Relaxed structures: Zr3S4Te2

In Zr3S4Te2, every Zr atom was replaced by Ti or Hf. Each began in the structure of Zr3S4Te2, and the atoms and the lattice relaxed within its symmetry.

Zr3S4Te2 (P3m1), relaxed in LDA (SIESTA):
{"group": "P3m1", "cell": {"a": 3.678, "c": 17.969}, "sites": [["S", "1b", "1/3", "2/3", 0.0868], ["S", "1c", "2/3", "1/3", 0.2395], ["S", "1c", "2/3", "1/3", 0.5837], ["S", "1c", "2/3", "1/3", 0.9282], ["Te", "1b", "1/3", "2/3", 0.4226], ["Te", "1b", "1/3", "2/3", 0.7676], ["Zr", "1a", 0, 0, 0.0078], ["Zr", "1a", 0, 0, 0.3138], ["Zr", "1a", 0, 0, 0.6589]]}

Ti3S4Te2 (P3m1), relaxed in rVV10 (our DFT code):
{"group": "P3m1", "cell": {"a": 3.556, "c": 18.37}, "sites": [["S", "1b", "1/3", "2/3", 0.0848], ["S", "1c", "2/3", "1/3", 0.2423], ["S", "1c", "2/3", "1/3", 0.5893], ["S", "1c", "2/3", "1/3", 0.9343], ["Te", "1b", "1/3", "2/3", 0.4159], ["Te", "1b", "1/3", "2/3", 0.7637], ["Ti", "1a", 0, 0, 0.0098], ["Ti", "1a", 0, 0, 0.3104], ["Ti", "1a", 0, 0, 0.6583]]}

Ti3S4Te2 (P3m1), relaxed in HSE06+D3(BJ) (our DFT code):
{"group": "P3m1", "cell": {"a": 3.455, "c": 17.501}, "sites": [["S", "1b", "1/3", "2/3", 0.0866], ["S", "1c", "2/3", "1/3", 0.2412], ["S", "1c", "2/3", "1/3", 0.5857], ["S", "1c", "2/3", "1/3", 0.9301], ["Te", "1b", "1/3", "2/3", 0.42], ["Te", "1b", "1/3", "2/3", 0.765], ["Ti", "1a", 0, 0, 0.0086], ["Ti", "1a", 0, 0, 0.3131], ["Ti", "1a", 0, 0, 0.6584]]}

Ti3S4Te2 (P3m1), relaxed in LDA (SIESTA):
{"group": "P3m1", "cell": {"a": 3.441, "c": 17.661}, "sites": [["S", "1b", "1/3", "2/3", 0.0876], ["S", "1c", "2/3", "1/3", 0.2386], ["S", "1c", "2/3", "1/3", 0.5858], ["S", "1c", "2/3", "1/3", 0.9308], ["Te", "1b", "1/3", "2/3", 0.4195], ["Te", "1b", "1/3", "2/3", 0.7675], ["Ti", "1a", 0, 0, 0.0094], ["Ti", "1a", 0, 0, 0.3107], ["Ti", "1a", 0, 0, 0.6589]]}

Hf3S4Te2 (P3m1), relaxed in LDA (SIESTA):
{"group": "P3m1", "cell": {"a": 3.634, "c": 17.984}, "sites": [["Hf", "1a", 0, 0, 0.0077], ["Hf", "1a", 0, 0, 0.3143], ["Hf", "1a", 0, 0, 0.6592], ["S", "1b", "1/3", "2/3", 0.0862], ["S", "1c", "2/3", "1/3", 0.2401], ["S", "1c", "2/3", "1/3", 0.5843], ["S", "1c", "2/3", "1/3", 0.9287], ["Te", "1b", "1/3", "2/3", 0.4218], ["Te", "1b", "1/3", "2/3", 0.7665]]}

Ti3S4Te2 (P3m1), held on the lattice of Zr3S4Te2, relaxed in r2SCAN+D3(BJ) (our DFT code):
{"group": "P3m1", "cell": {"a": 3.763, "c": 18.606}, "sites": [["S", "1b", "1/3", "2/3", 0.0766], ["S", "1c", "2/3", "1/3", 0.25], ["S", "1c", "2/3", "1/3", 0.5989], ["S", "1c", "2/3", "1/3", 0.9413], ["Te", "1b", "1/3", "2/3", 0.4075], ["Te", "1b", "1/3", "2/3", 0.757], ["Ti", "1a", 0, 0, 0.0091], ["Ti", "1a", 0, 0, 0.3095], ["Ti", "1a", 0, 0, 0.659]]}

Ti3S4Te2 (P3m1), held on the lattice of Zr3S4Te2, relaxed in rVV10 (our DFT code):
{"group": "P3m1", "cell": {"a": 3.796, "c": 18.595}, "sites": [["S", "1b", "1/3", "2/3", 0.0771], ["S", "1c", "2/3", "1/3", 0.2492], ["S", "1c", "2/3", "1/3", 0.5981], ["S", "1c", "2/3", "1/3", 0.9394], ["Te", "1b", "1/3", "2/3", 0.4097], ["Te", "1b", "1/3", "2/3", 0.7592], ["Ti", "1a", 0, 0, 0.0085], ["Ti", "1a", 0, 0, 0.3089], ["Ti", "1a", 0, 0, 0.6586]]}

Ti3S4Te2 (P3m1), held on the lattice of Zr3S4Te2, relaxed in HSE06+D3(BJ) (our DFT code):
{"group": "P3m1", "cell": {"a": 3.701, "c": 17.869}, "sites": [["S", "1b", "1/3", "2/3", 0.0788], ["S", "1c", "2/3", "1/3", 0.2492], ["S", "1c", "2/3", "1/3", 0.5935], ["S", "1c", "2/3", "1/3", 0.9369], ["Te", "1b", "1/3", "2/3", 0.4137], ["Te", "1b", "1/3", "2/3", 0.7584], ["Ti", "1a", 0, 0, 0.0081], ["Ti", "1a", 0, 0, 0.3127], ["Ti", "1a", 0, 0, 0.6576]]}

Ti3S4Te2 (P3m1), held on the lattice of Zr3S4Te2, relaxed in LDA (SIESTA):
{"group": "P3m1", "cell": {"a": 3.678, "c": 17.97}, "sites": [["S", "1b", "1/3", "2/3", 0.0772], ["S", "1c", "2/3", "1/3", 0.2477], ["S", "1c", "2/3", "1/3", 0.597], ["S", "1c", "2/3", "1/3", 0.9344], ["Te", "1b", "1/3", "2/3", 0.4132], ["Te", "1b", "1/3", "2/3", 0.7631], ["Ti", "1a", 0, 0, 0.0061], ["Ti", "1a", 0, 0, 0.3101], ["Ti", "1a", 0, 0, 0.6601]]}
